Relaxed point defects in ZrN3GaZn (P63mc)

Each is one defect in a periodic cell, named by the atoms that it adds and removes. Nearby atoms may have rearranged, and its site needn't be the most stable one. Unless it was free, the lattice is the bulk crystal's, which may come from another functional.

N in place of one Zn atom (Ga18N55Zn17Zr18, charge -3), loosely relaxed in r2SCAN:
108
Lattice="9.7309 0 0 4.8655 8.4272 0 0 0 15.7991" pbc="T T T"
Zr 6.522 5.634 0.013
Zr 3.223 0.008 0.133
Zr 6.498 -0.001 0.106
Zr 4.866 2.8 0.08
Zr 9.736 5.585 0.133
Zr 12.967 5.62 0.08
N 3.235 1.907 1.084
N 6.458 1.892 1.094
N 9.725 1.863 1.051
N 4.872 4.682 1.069
N 8.078 4.667 1.063
N 11.383 4.65 1.088
N 12.983 7.446 1.098
N 6.464 7.463 1.064
N 9.749 7.497 1.137
Ga 3.247 1.884 3.008
Ga 6.492 1.881 3.008
Ga 9.733 1.873 2.966
Ga 4.878 4.687 3.01
Ga 8.11 4.675 2.994
Ga 11.366 4.676 3.011
Ga 6.484 7.492 2.996
Ga 12.985 7.489 3.012
Ga 9.739 7.494 3.052
N 1.625 0.939 3.619
N 4.869 0.946 3.641
N 8.116 0.939 3.626
N 9.736 3.744 3.62
N 3.259 3.752 3.636
N 6.494 3.752 3.635
N 11.364 6.549 3.644
N 4.876 6.554 3.636
N 8.106 6.551 3.628
Zn 1.632 0.942 5.551
Zn 4.884 0.949 5.565
Zn 8.129 0.946 5.556
Zn 9.742 3.748 5.552
Zn 3.266 3.756 5.564
Zn 6.51 3.757 5.563
Zn 4.889 6.565 5.565
Zn 8.116 6.556 5.556
Zn 11.373 6.561 5.568
N 3.268 1.889 6.6
N 6.508 1.89 6.606
N 9.751 1.883 6.605
N 4.89 4.695 6.615
N 8.126 4.695 6.604
N 11.379 4.693 6.602
N 6.508 7.498 6.603
N 9.751 7.503 6.593
N 13 7.499 6.607
Zr 1.617 2.793 7.946
Zr 4.863 2.795 7.944
Zr 3.241 5.608 7.944
Zr 9.726 5.605 7.936
Zr 8.103 8.416 7.936
Zr 11.358 8.422 7.944
Zr 8.112 2.792 7.96
Zr 6.485 5.608 7.953
Zr 4.863 8.423 7.958
N 1.653 0.932 8.937
N 9.748 3.766 8.936
N 4.88 0.938 8.961
N 8.113 0.932 8.953
N 3.261 3.75 8.965
N 6.5 3.75 8.974
N 4.88 6.557 8.975
N 8.124 6.559 8.969
N 11.366 6.56 8.96
Ga 4.878 0.927 10.933
Ga 3.255 3.745 10.947
Ga 11.356 6.56 10.932
Ga 1.608 0.963 10.968
Ga 8.18 0.97 11.012
Ga 6.509 3.746 10.959
Ga 9.754 3.707 10.967
Ga 4.881 6.563 10.959
Ga 8.12 6.555 10.953
N 9.77 1.887 11.359
N 3.27 1.872 11.504
N 6.499 1.865 11.512
N 4.88 4.684 11.515
N 8.132 4.684 11.514
N 11.37 4.695 11.502
N 6.506 7.499 11.517
N 9.74 7.49 11.541
N 12.978 7.494 11.512
Zn 6.309 1.879 13.448
Zn 12.895 7.323 13.448
Zn 3.247 1.856 13.466
Zn 4.877 4.683 13.482
Zn 8.203 4.666 13.475
Zn 11.344 4.683 13.463
Zn 9.714 7.475 13.531
Zn 6.518 7.579 13.478
N 9.013 1.45 14.134
N 6.499 3.722 14.438
N 4.856 6.566 14.44
N 4.845 0.931 14.511
N 3.26 3.748 14.46
N 8.096 6.54 14.516
N 11.343 6.529 14.51
N 7.86 0.786 14.568
N 1.844 0.894 14.569
N 9.807 3.955 14.568
Zr 11.291 2.773 15.634
Zr 9.699 0.067 15.659
Zr 8.16 2.742 15.65

N in place of one Zn atom (Ga18N55Zn17Zr18, charge +2, atomic moments summing to 0.7 μB), loosely relaxed in r2SCAN:
108
Lattice="9.7309 0 0 4.8655 8.4272 0 0 0 15.7991" pbc="T T T"
Zr 8.055 2.693 0.04
Zr 4.883 2.785 0.005
Zr 1.694 2.694 0.051
Zr 3.258 5.587 0.099
Zr 6.504 5.584 0.094
Zr 9.741 5.686 0.148
Zr 8.094 8.402 0.082
Zr 11.386 8.397 0.089
N 9.728 1.853 1.017
N 8.134 4.591 1.029
N 11.336 4.591 1.035
N 3.254 1.851 1.085
N 6.49 1.851 1.084
N 4.867 4.617 1.073
N 6.478 7.432 1.083
N 9.733 7.407 1.136
N 12.986 7.436 1.085
Ga 9.737 1.866 3.01
Ga 4.872 4.675 3.05
Ga 8.122 4.663 3.025
Ga 11.354 4.664 3.026
Ga 6.486 7.48 3.046
Ga 12.987 7.48 3.048
Ga 3.246 1.871 3.067
Ga 6.496 1.871 3.069
Ga 9.737 7.475 3.103
N 1.622 0.931 3.619
N 4.871 0.932 3.632
N 8.121 0.931 3.62
N 3.247 3.743 3.625
N 6.498 3.744 3.624
N 9.738 3.731 3.613
N 4.872 6.545 3.637
N 8.109 6.536 3.631
N 11.366 6.537 3.633
Zn 1.612 0.953 5.563
Zn 4.871 0.961 5.574
Zn 8.136 0.955 5.564
Zn 3.25 3.768 5.568
Zn 6.498 3.768 5.567
Zn 9.738 3.751 5.555
Zn 4.874 6.568 5.575
Zn 8.088 6.561 5.568
Zn 11.384 6.559 5.568
N 3.242 1.894 6.614
N 6.503 1.894 6.612
N 9.74 1.898 6.626
N 4.873 4.704 6.614
N 8.12 4.702 6.613
N 11.357 4.703 6.615
N 6.491 7.522 6.627
N 9.737 7.519 6.616
N 12.985 7.521 6.623
Zr 3.234 0.014 7.935
Zr 6.463 0.009 7.923
Zr 4.849 2.815 7.94
Zr 8.09 2.823 7.94
Zr 11.341 2.823 7.943
Zr 9.716 5.638 7.911
Zr 9.715 0.004 7.956
Zr 6.472 5.622 7.951
Zr 12.959 5.625 7.952
N 1.607 0.966 9.018
N 4.869 0.956 8.981
N 8.12 0.968 9.013
N 3.244 3.759 8.968
N 6.487 3.757 8.968
N 9.73 3.772 8.982
N 4.866 6.574 8.983
N 8.111 6.585 8.968
N 11.35 6.586 8.967
Ga 1.737 0.887 10.92
Ga 4.848 0.95 10.933
Ga 7.927 0.864 10.895
Ga 3.246 3.762 10.91
Ga 6.462 3.766 10.909
Ga 9.716 4.002 10.87
Ga 4.857 6.561 10.937
Ga 8.089 6.613 10.914
Ga 11.342 6.607 10.913
N 3.236 1.899 11.546
N 6.47 1.9 11.547
N 4.854 4.693 11.526
N 8.059 4.749 11.492
N 11.379 4.747 11.498
N 9.719 7.514 11.536
N 6.461 7.517 11.555
N 12.977 7.513 11.554
N 9.76 2.177 11.798
N 9.775 2.344 13.058
Zn 7.924 4.761 13.408
Zn 11.56 4.78 13.408
Zn 3.237 1.793 13.49
Zn 6.491 1.789 13.491
Zn 4.864 4.667 13.471
Zn 6.477 7.498 13.502
Zn 9.728 7.453 13.491
Zn 12.983 7.504 13.502
N 9.708 3.294 13.875
N 4.859 0.883 14.525
N 3.22 3.692 14.482
N 6.497 3.693 14.476
N 4.859 6.506 14.496
N 8.137 6.455 14.526
N 11.317 6.458 14.521
N 1.723 0.821 14.601
N 8.008 0.823 14.597
Zr 4.884 8.408 15.774

N in place of one Zn atom (Ga18N55Zn17Zr18, charge -2, atomic moments summing to 0.7 μB), loosely relaxed in r2SCAN:
108
Lattice="9.7309 0 0 4.8655 8.4272 0 0 0 15.7991" pbc="T T T"
Zr 6.526 5.638 0.009
Zr 3.243 0.02 0.122
Zr 6.492 0.001 0.107
Zr 4.877 2.806 0.079
Zr 3.251 5.626 0.081
Zr 9.752 5.603 0.122
N 9.716 1.861 1.005
N 3.248 1.913 1.089
N 6.5 1.9 1.077
N 4.882 4.686 1.07
N 8.088 4.665 1.059
N 11.393 4.659 1.089
N 6.465 7.475 1.057
N 9.774 7.513 1.133
N 13.008 7.479 1.079
Ga 9.736 1.874 2.949
Ga 3.252 1.887 3.022
Ga 6.5 1.882 3.01
Ga 4.881 4.687 3.02
Ga 8.113 4.676 3.003
Ga 11.372 4.678 3.022
Ga 6.486 7.494 3.003
Ga 12.992 7.493 3.011
Ga 9.747 7.498 3.063
N 1.624 0.943 3.609
N 4.876 0.95 3.641
N 8.124 0.943 3.615
N 9.74 3.741 3.609
N 3.263 3.753 3.64
N 6.498 3.751 3.632
N 4.879 6.556 3.632
N 8.112 6.554 3.621
N 11.371 6.553 3.64
Zn 1.625 0.943 5.55
Zn 9.741 3.74 5.55
Zn 4.883 0.95 5.57
Zn 8.131 0.947 5.553
Zn 3.262 3.753 5.571
Zn 6.508 3.753 5.566
Zn 4.885 6.564 5.565
Zn 8.116 6.556 5.558
Zn 11.374 6.558 5.569
N 3.261 1.884 6.604
N 6.509 1.886 6.607
N 9.748 1.882 6.607
N 4.886 4.693 6.613
N 8.127 4.69 6.602
N 11.372 4.689 6.604
N 6.504 7.5 6.603
N 9.748 7.498 6.595
N 12.996 7.5 6.606
Zr 4.858 2.792 7.944
Zr 3.234 5.603 7.944
Zr 6.482 5.602 7.947
Zr 9.72 5.597 7.939
Zr 8.097 8.412 7.939
Zr 11.348 8.414 7.94
Zr 8.106 2.79 7.96
Zr 11.341 2.791 7.954
Zr 14.586 8.418 7.957
N 1.64 0.931 8.961
N 4.875 0.934 8.962
N 8.108 0.93 8.966
N 3.257 3.747 8.969
N 6.496 3.747 8.974
N 9.742 3.755 8.963
N 4.877 6.553 8.972
N 8.12 6.555 8.971
N 11.36 6.555 8.961
Ga 4.862 0.924 10.929
Ga 3.245 3.741 10.947
Ga 11.345 6.548 10.928
Ga 4.875 6.557 10.95
Ga 8.113 6.55 10.948
Ga 8.143 0.95 10.995
Ga 1.595 0.953 10.981
Ga 6.5 3.744 10.952
Ga 9.737 3.702 10.983
N 9.733 1.866 11.444
N 3.253 1.867 11.511
N 6.48 1.864 11.508
N 4.871 4.679 11.514
N 8.121 4.681 11.523
N 11.358 4.684 11.512
N 6.498 7.491 11.52
N 9.734 7.486 11.538
N 12.968 7.479 11.507
Zn 6.282 1.903 13.434
Zn 12.904 7.287 13.433
Zn 3.24 1.857 13.466
Zn 4.878 4.684 13.473
Zn 8.206 4.685 13.475
Zn 11.342 4.678 13.467
Zn 9.722 7.482 13.518
Zn 6.541 7.57 13.472
N 8.993 1.446 14.115
N 6.501 3.732 14.446
N 4.867 6.564 14.447
N 7.859 0.783 14.485
N 4.854 0.934 14.515
N 3.268 3.753 14.472
N 8.108 6.549 14.521
N 11.351 6.539 14.518
N 1.847 0.893 14.581
N 9.809 3.956 14.587
Zr 9.752 0.043 15.654
Zr 8.156 2.808 15.654
Zr 11.333 2.793 15.663

N in place of one Ga atom (Ga17N55Zn18Zr18, charge +2), loosely relaxed in r2SCAN:
108
Lattice="9.7309 0 0 4.8655 8.4272 0 0 0 15.7991" pbc="T T T"
Zr 3.293 0.029 0.039
Zr 8.087 2.862 0.044
Zr 6.531 5.65 0.043
Zr 9.776 5.654 0.041
Zr 6.525 0.026 0.075
Zr 4.912 2.83 0.089
Zr 3.283 5.658 0.086
Zr 4.901 8.397 0.055
N 3.253 1.895 1.066
N 6.515 1.89 1.087
N 4.9 4.703 1.083
N 8.139 4.693 1.076
N 11.378 4.675 1.063
N 6.515 7.51 1.078
N 9.746 7.501 1.074
N 13.004 7.507 1.088
N 9.895 1.956 1.551
N 10.241 2.163 2.805
Ga 3.304 1.964 2.992
Ga 8.043 4.63 2.985
Ga 11.464 4.689 2.989
Ga 6.409 7.471 2.99
Ga 9.696 7.472 3.043
Ga 6.466 1.812 3.084
Ga 4.911 4.711 3.055
Ga 12.911 7.505 3.085
N 1.375 1.275 3.462
N 9.903 3.35 3.458
N 4.754 0.908 3.63
N 6.486 3.707 3.632
N 3.293 3.774 3.635
N 8.066 6.532 3.608
N 11.272 6.471 3.628
N 4.832 6.576 3.632
N 7.911 0.823 3.692
Zn 1.518 1.034 5.531
Zn 9.764 3.605 5.529
Zn 4.838 0.928 5.578
Zn 8.048 0.902 5.563
Zn 3.25 3.749 5.591
Zn 6.491 3.722 5.582
Zn 8.085 6.542 5.567
Zn 11.33 6.536 5.577
Zn 4.847 6.569 5.582
N 8.136 4.649 6.527
N 6.47 7.535 6.53
N 3.206 1.877 6.57
N 6.454 1.873 6.626
N 9.696 1.855 6.605
N 11.335 4.65 6.568
N 4.869 4.687 6.595
N 9.722 7.486 6.589
N 12.954 7.463 6.629
Zr 4.838 2.774 7.941
Zr 8.071 2.773 7.939
Zr 6.439 5.579 7.931
Zr 9.687 5.583 7.913
Zr 12.935 5.597 7.939
Zr 8.066 8.398 7.914
Zr 11.307 8.396 7.941
Zr 14.55 8.404 7.936
Zr 11.328 2.788 7.977
N 8.087 6.541 8.943
N 1.603 0.914 8.966
N 4.833 0.924 8.964
N 8.092 0.925 8.969
N 3.225 3.731 8.977
N 6.469 3.747 8.967
N 9.705 3.737 8.966
N 4.861 6.535 8.964
N 11.327 6.531 8.961
Ga 1.616 0.931 10.925
Ga 4.858 0.93 10.922
Ga 8.107 0.933 10.93
Ga 3.238 3.74 10.938
Ga 6.487 3.742 10.933
Ga 9.726 3.74 10.925
Ga 8.106 6.55 10.913
Ga 11.345 6.548 10.92
Ga 4.864 6.551 10.93
N 3.239 1.867 11.525
N 6.485 1.868 11.532
N 9.727 1.868 11.525
N 4.864 4.679 11.541
N 8.108 4.679 11.526
N 11.346 4.678 11.525
N 6.485 7.487 11.524
N 9.726 7.486 11.517
N 12.971 7.487 11.531
Zn 3.284 1.854 13.45
Zn 11.358 4.724 13.449
Zn 6.497 1.864 13.466
Zn 9.735 1.872 13.456
Zn 4.884 4.685 13.47
Zn 8.145 4.699 13.457
Zn 6.514 7.506 13.455
Zn 9.75 7.498 13.451
Zn 12.98 7.496 13.466
N 4.884 0.948 14.52
N 3.258 3.75 14.523
N 8.122 6.559 14.514
N 11.374 6.561 14.519
N 1.607 0.956 14.554
N 8.163 0.963 14.595
N 6.534 3.738 14.56
N 9.745 3.717 14.554
N 4.886 6.595 14.561
Zr 1.732 2.873 15.735

N in place of one Ga atom (Ga17N55Zn18Zr18, charge +4), loosely relaxed in r2SCAN:
108
Lattice="9.7309 0 0 4.8655 8.4272 0 0 0 15.7991" pbc="T T T"
Zr 9.738 5.655 0.046
Zr 3.254 0.031 0.068
Zr 6.496 0.032 0.077
Zr 4.875 2.829 0.122
Zr 6.497 5.67 0.077
Zr 12.989 5.673 0.056
N 3.211 1.915 1.063
N 6.522 1.914 1.066
N 4.86 4.712 1.087
N 8.103 4.66 1.066
N 11.354 4.67 1.071
N 6.464 7.521 1.086
N 9.728 7.502 1.083
N 12.996 7.524 1.081
N 9.749 2.062 1.518
N 9.711 2.648 2.541
Ga 7.851 4.801 2.943
Ga 11.65 4.839 2.928
Ga 3.257 1.887 3.021
Ga 6.474 1.888 3.023
Ga 9.733 7.487 3.047
Ga 4.869 4.706 3.062
Ga 6.482 7.51 3.063
Ga 13.009 7.517 3.054
N 9.636 3.408 3.444
N 4.866 0.92 3.638
N 3.27 3.736 3.642
N 6.454 3.735 3.642
N 8.13 6.527 3.637
N 4.873 6.563 3.638
N 11.346 6.551 3.638
N 1.857 0.83 3.721
N 7.89 0.847 3.724
Zn 4.874 0.938 5.589
Zn 8.126 0.942 5.598
Zn 1.628 0.956 5.591
Zn 3.244 3.731 5.6
Zn 6.49 3.727 5.6
Zn 8.121 6.546 5.592
Zn 11.355 6.543 5.591
Zn 4.878 6.555 5.59
Zn 9.735 3.664 5.67
N 11.335 4.642 6.548
N 9.741 1.83 6.551
N 3.249 1.868 6.608
N 6.494 1.867 6.611
N 8.14 4.639 6.551
N 4.87 4.672 6.602
N 6.498 7.467 6.614
N 9.739 7.48 6.594
N 12.982 7.471 6.61
Zr 3.233 5.596 7.94
Zr 6.459 5.596 7.941
Zr 8.088 8.389 7.946
Zr 1.623 2.778 8.002
Zr 4.847 2.777 7.959
Zr 8.073 2.778 7.997
Zr 9.712 5.591 7.955
Zr 4.844 8.388 7.959
Zr 11.328 8.393 7.951
N 1.617 0.914 8.969
N 4.863 0.918 8.964
N 8.111 0.914 8.97
N 3.239 3.731 8.976
N 6.484 3.729 8.978
N 9.728 3.727 8.968
N 4.861 6.523 8.973
N 8.108 6.528 8.959
N 11.349 6.528 8.957
Ga 1.616 0.929 10.929
Ga 4.861 0.923 10.916
Ga 8.107 0.93 10.929
Ga 3.238 3.74 10.942
Ga 6.484 3.74 10.941
Ga 9.726 3.737 10.928
Ga 4.861 6.549 10.941
Ga 8.108 6.551 10.917
Ga 11.345 6.551 10.916
N 3.24 1.864 11.512
N 6.481 1.864 11.514
N 9.727 1.866 11.51
N 4.861 4.677 11.535
N 8.107 4.68 11.508
N 11.345 4.68 11.507
N 6.485 7.485 11.52
N 9.727 7.484 11.521
N 12.968 7.486 11.52
Zn 3.299 1.831 13.426
Zn 6.419 1.823 13.427
Zn 9.734 1.87 13.425
Zn 8.131 4.772 13.417
Zn 11.323 4.767 13.417
Zn 6.53 7.497 13.441
Zn 12.923 7.511 13.439
Zn 4.87 4.661 13.455
Zn 9.729 7.505 13.453
N 4.859 0.953 14.533
N 9.728 3.742 14.529
N 3.24 3.763 14.512
N 6.484 3.761 14.518
N 8.1 6.567 14.528
N 11.352 6.566 14.527
N 1.589 0.969 14.554
N 8.128 0.963 14.554
N 4.863 6.607 14.555
Zr 8.008 2.887 15.65
Zr 1.736 2.889 15.667
Zr 4.875 8.35 15.759

N in place of one Ga atom (Ga17N55Zn18Zr18, charge -2), loosely relaxed in r2SCAN:
108
Lattice="9.7309 0 0 4.8655 8.4272 0 0 0 15.7991" pbc="T T T"
Zr 3.266 0.032 0.024
Zr 4.887 2.836 0.025
Zr 11.338 2.814 0.031
Zr 3.264 5.64 0.028
Zr 9.764 5.64 0.019
Zr 6.519 5.65 0.046
Zr 6.508 0.022 0.056
Zr 9.741 0.049 0.066
Zr 8.149 2.809 0.062
N 9.741 1.886 0.898
N 3.246 1.877 1.05
N 6.465 1.876 1.065
N 4.884 4.697 1.066
N 8.143 4.692 1.083
N 11.35 4.687 1.055
N 6.506 7.518 1.086
N 9.733 7.496 1.056
N 12.961 7.477 1.068
Ga 6.429 1.809 3.041
Ga 3.232 1.959 3.005
Ga 8.154 4.577 3.021
Ga 11.43 4.619 3.006
Ga 4.945 4.727 3.025
Ga 9.701 7.471 3.025
Ga 12.892 7.469 3.044
Ga 6.42 7.594 3.027
N 9.993 2.022 3.337
N 4.728 0.918 3.611
N 1.505 1.268 3.649
N 9.98 3.427 3.64
N 6.519 3.71 3.622
N 3.35 3.801 3.62
N 11.268 6.433 3.613
N 8.073 6.53 3.611
N 4.853 6.597 3.621
N 7.693 0.694 3.763
Zn 4.886 0.933 5.547
Zn 8.125 0.939 5.549
Zn 11.352 6.563 5.547
Zn 1.609 0.984 5.588
Zn 3.266 3.747 5.564
Zn 6.506 3.727 5.566
Zn 9.764 3.708 5.586
Zn 4.867 6.57 5.563
Zn 8.116 6.555 5.552
N 3.266 1.888 6.616
N 6.48 1.886 6.634
N 9.726 1.863 6.63
N 4.893 4.691 6.591
N 8.146 4.675 6.578
N 11.365 4.677 6.619
N 6.5 7.519 6.578
N 9.741 7.493 6.597
N 12.984 7.47 6.632
Zr 8.1 2.777 7.944
Zr 6.474 5.596 7.928
Zr 9.722 5.591 7.94
Zr 12.96 5.602 7.933
Zr 8.097 8.408 7.936
Zr 11.342 8.401 7.943
Zr 14.58 8.406 7.949
Zr 1.619 2.796 7.964
Zr 4.855 2.783 7.958
N 1.623 0.933 8.975
N 4.87 0.934 8.983
N 8.111 0.933 8.985
N 3.243 3.746 8.982
N 9.735 3.745 8.981
N 6.491 3.758 8.97
N 4.877 6.546 8.976
N 8.116 6.564 8.967
N 11.364 6.56 8.983
Ga 1.619 0.932 10.933
Ga 4.862 0.935 10.936
Ga 8.105 0.934 10.94
Ga 3.241 3.745 10.935
Ga 6.484 3.747 10.927
Ga 9.727 3.746 10.938
Ga 4.865 6.555 10.926
Ga 8.106 6.556 10.921
Ga 11.351 6.555 10.932
N 3.239 1.872 11.52
N 6.484 1.875 11.525
N 9.728 1.871 11.526
N 4.864 4.682 11.516
N 8.103 4.685 11.519
N 11.35 4.682 11.521
N 6.486 7.488 11.522
N 9.726 7.489 11.523
N 12.974 7.488 11.526
Zn 3.245 1.883 13.465
Zn 6.487 1.879 13.473
Zn 9.726 1.873 13.475
Zn 4.872 4.69 13.462
Zn 8.099 4.675 13.467
Zn 11.36 4.684 13.465
Zn 6.476 7.491 13.469
Zn 9.728 7.492 13.466
Zn 12.979 7.493 13.472
N 1.635 0.923 14.468
N 4.862 0.935 14.483
N 8.085 0.924 14.484
N 3.257 3.754 14.472
N 6.476 3.754 14.489
N 9.724 3.768 14.465
N 4.866 6.544 14.489
N 8.098 6.549 14.495
N 11.352 6.557 14.479

N in place of one Ga atom (Ga17N55Zn18Zr18, charge +3, atomic moments summing to 0.7 μB), loosely relaxed in r2SCAN:
108
Lattice="9.7309 0 0 4.8655 8.4272 0 0 0 15.7991" pbc="T T T"
Zr 3.292 0.026 0.035
Zr 8.091 2.871 0.023
Zr 6.533 5.647 0.04
Zr 9.773 5.651 0.036
Zr 4.91 8.393 0.028
Zr 6.52 0.023 0.05
Zr 4.912 2.832 0.076
Zr 3.284 5.653 0.076
N 3.251 1.897 1.071
N 6.524 1.889 1.093
N 4.898 4.701 1.085
N 8.139 4.693 1.077
N 11.378 4.674 1.07
N 6.514 7.51 1.076
N 9.753 7.503 1.071
N 13.008 7.514 1.093
N 9.864 1.944 1.569
N 10.219 2.152 2.82
Ga 6.392 1.874 3.039
Ga 3.298 1.966 2.992
Ga 8.049 4.643 2.981
Ga 11.462 4.683 2.991
Ga 12.926 7.408 3.04
Ga 6.421 7.468 2.982
Ga 9.691 7.469 3.029
Ga 4.91 4.709 3.051
N 1.365 1.264 3.476
N 9.889 3.35 3.474
N 4.77 0.908 3.633
N 6.495 3.719 3.638
N 3.293 3.773 3.638
N 8.071 6.536 3.61
N 11.279 6.486 3.632
N 4.846 6.577 3.638
N 7.765 0.738 3.763
Zn 1.539 1.027 5.547
Zn 9.768 3.627 5.546
Zn 4.834 0.925 5.59
Zn 8.102 0.933 5.632
Zn 3.253 3.75 5.595
Zn 6.496 3.732 5.593
Zn 8.088 6.545 5.572
Zn 11.326 6.534 5.589
Zn 4.858 6.568 5.592
N 8.138 4.654 6.531
N 6.476 7.535 6.533
N 3.21 1.878 6.565
N 6.465 1.871 6.607
N 9.695 1.854 6.588
N 4.871 4.688 6.591
N 11.338 4.652 6.564
N 9.722 7.487 6.588
N 12.958 7.474 6.608
Zr 4.836 2.779 7.939
Zr 6.441 5.582 7.932
Zr 9.69 5.586 7.919
Zr 12.939 5.596 7.938
Zr 8.069 8.399 7.921
Zr 8.073 2.781 7.959
Zr 11.335 2.792 7.977
Zr 11.307 8.395 7.951
Zr 14.559 8.401 7.957
N 8.088 6.541 8.941
N 1.605 0.919 8.964
N 4.839 0.929 8.959
N 8.094 0.926 8.969
N 3.226 3.733 8.969
N 6.469 3.746 8.964
N 9.71 3.736 8.964
N 4.859 6.535 8.962
N 11.334 6.533 8.957
Ga 1.617 0.933 10.926
Ga 4.86 0.931 10.921
Ga 8.108 0.933 10.934
Ga 3.239 3.741 10.934
Ga 6.487 3.742 10.934
Ga 9.727 3.74 10.926
Ga 11.347 6.549 10.919
Ga 4.864 6.551 10.931
Ga 8.106 6.55 10.911
N 3.24 1.868 11.521
N 6.485 1.869 11.529
N 9.728 1.869 11.524
N 4.864 4.679 11.538
N 8.109 4.68 11.522
N 11.348 4.678 11.521
N 6.486 7.488 11.52
N 9.727 7.486 11.513
N 12.972 7.487 11.528
Zn 3.285 1.853 13.442
Zn 8.144 4.702 13.449
Zn 11.358 4.724 13.443
Zn 6.52 7.504 13.447
Zn 9.747 7.497 13.444
Zn 6.497 1.867 13.459
Zn 9.737 1.873 13.451
Zn 4.885 4.688 13.464
Zn 12.98 7.493 13.459
N 4.886 0.951 14.523
N 3.257 3.749 14.529
N 8.123 6.56 14.515
N 11.377 6.561 14.523
N 1.61 0.959 14.555
N 8.163 0.964 14.593
N 6.533 3.738 14.559
N 9.748 3.718 14.555
N 4.886 6.594 14.561
Zr 1.733 2.875 15.73

N in place of one Ga atom (Ga17N55Zn18Zr18, charge +1, atomic moments summing to 0.7 μB), loosely relaxed in r2SCAN:
108
Lattice="9.7309 0 0 4.8655 8.4272 0 0 0 15.7991" pbc="T T T"
Zr 3.297 0.036 0.034
Zr 6.54 5.654 0.031
Zr 9.783 5.652 0.036
Zr 0.045 0.033 0.131
Zr 6.53 0.031 0.076
Zr 4.939 2.838 0.071
Zr 8.148 2.843 0.121
Zr 3.303 5.675 0.069
N 3.273 1.902 1.053
N 6.503 1.886 1.093
N 4.911 4.708 1.075
N 8.149 4.701 1.082
N 11.394 4.691 1.052
N 6.526 7.515 1.082
N 9.752 7.502 1.069
N 12.994 7.498 1.094
N 9.83 1.925 1.492
N 10.15 2.114 2.814
Ga 3.272 1.955 2.99
Ga 8.079 4.604 3.001
Ga 4.911 4.709 3.045
Ga 11.438 4.666 2.99
Ga 6.406 7.505 3.001
Ga 9.694 7.47 3.037
Ga 6.462 1.811 3.084
Ga 12.908 7.501 3.085
N 1.413 1.256 3.443
N 9.899 3.403 3.442
N 4.752 0.91 3.625
N 6.488 3.71 3.631
N 3.3 3.779 3.624
N 8.064 6.529 3.606
N 11.272 6.47 3.624
N 4.835 6.575 3.63
N 7.915 0.825 3.698
Zn 1.495 1.023 5.489
Zn 9.741 3.593 5.49
Zn 4.83 0.926 5.57
Zn 8.042 0.899 5.564
Zn 3.243 3.745 5.574
Zn 6.485 3.722 5.576
Zn 8.081 6.541 5.56
Zn 11.325 6.531 5.568
Zn 4.845 6.564 5.574
N 8.126 4.651 6.54
N 6.466 7.528 6.539
N 3.201 1.874 6.569
N 6.451 1.871 6.629
N 9.694 1.854 6.601
N 11.329 4.648 6.568
N 4.863 4.683 6.597
N 9.717 7.485 6.593
N 12.951 7.46 6.631
Zr 4.832 2.774 7.938
Zr 8.071 2.772 7.936
Zr 6.437 5.58 7.931
Zr 9.686 5.578 7.909
Zr 12.933 5.594 7.937
Zr 8.06 8.399 7.91
Zr 11.306 8.394 7.945
Zr 14.55 8.402 7.933
Zr 11.323 2.785 7.958
N 8.085 6.54 8.943
N 1.599 0.916 8.964
N 4.831 0.923 8.965
N 8.09 0.924 8.972
N 3.218 3.728 8.973
N 6.467 3.743 8.967
N 9.705 3.734 8.965
N 4.856 6.535 8.965
N 11.325 6.529 8.964
Ga 1.617 0.932 10.927
Ga 4.86 0.931 10.929
Ga 8.108 0.933 10.938
Ga 3.239 3.741 10.937
Ga 6.488 3.743 10.935
Ga 9.727 3.741 10.928
Ga 8.105 6.549 10.918
Ga 11.348 6.549 10.927
Ga 4.864 6.552 10.933
N 3.239 1.867 11.527
N 6.487 1.869 11.538
N 9.729 1.869 11.532
N 4.865 4.679 11.536
N 8.109 4.679 11.53
N 11.348 4.678 11.527
N 6.486 7.488 11.527
N 9.727 7.486 11.517
N 12.973 7.488 11.538
Zn 3.277 1.86 13.459
Zn 6.52 1.884 13.483
Zn 9.749 1.877 13.474
Zn 4.876 4.686 13.473
Zn 8.135 4.672 13.471
Zn 11.361 4.713 13.46
Zn 6.492 7.513 13.468
Zn 9.756 7.5 13.455
Zn 13.006 7.506 13.483
N 4.895 0.946 14.511
N 3.263 3.752 14.5
N 8.129 6.562 14.51
N 11.379 6.569 14.511
N 1.618 0.953 14.551
N 8.175 0.969 14.601
N 6.537 3.743 14.554
N 9.748 3.725 14.551
N 4.893 6.591 14.553
Zr 1.747 2.884 15.775
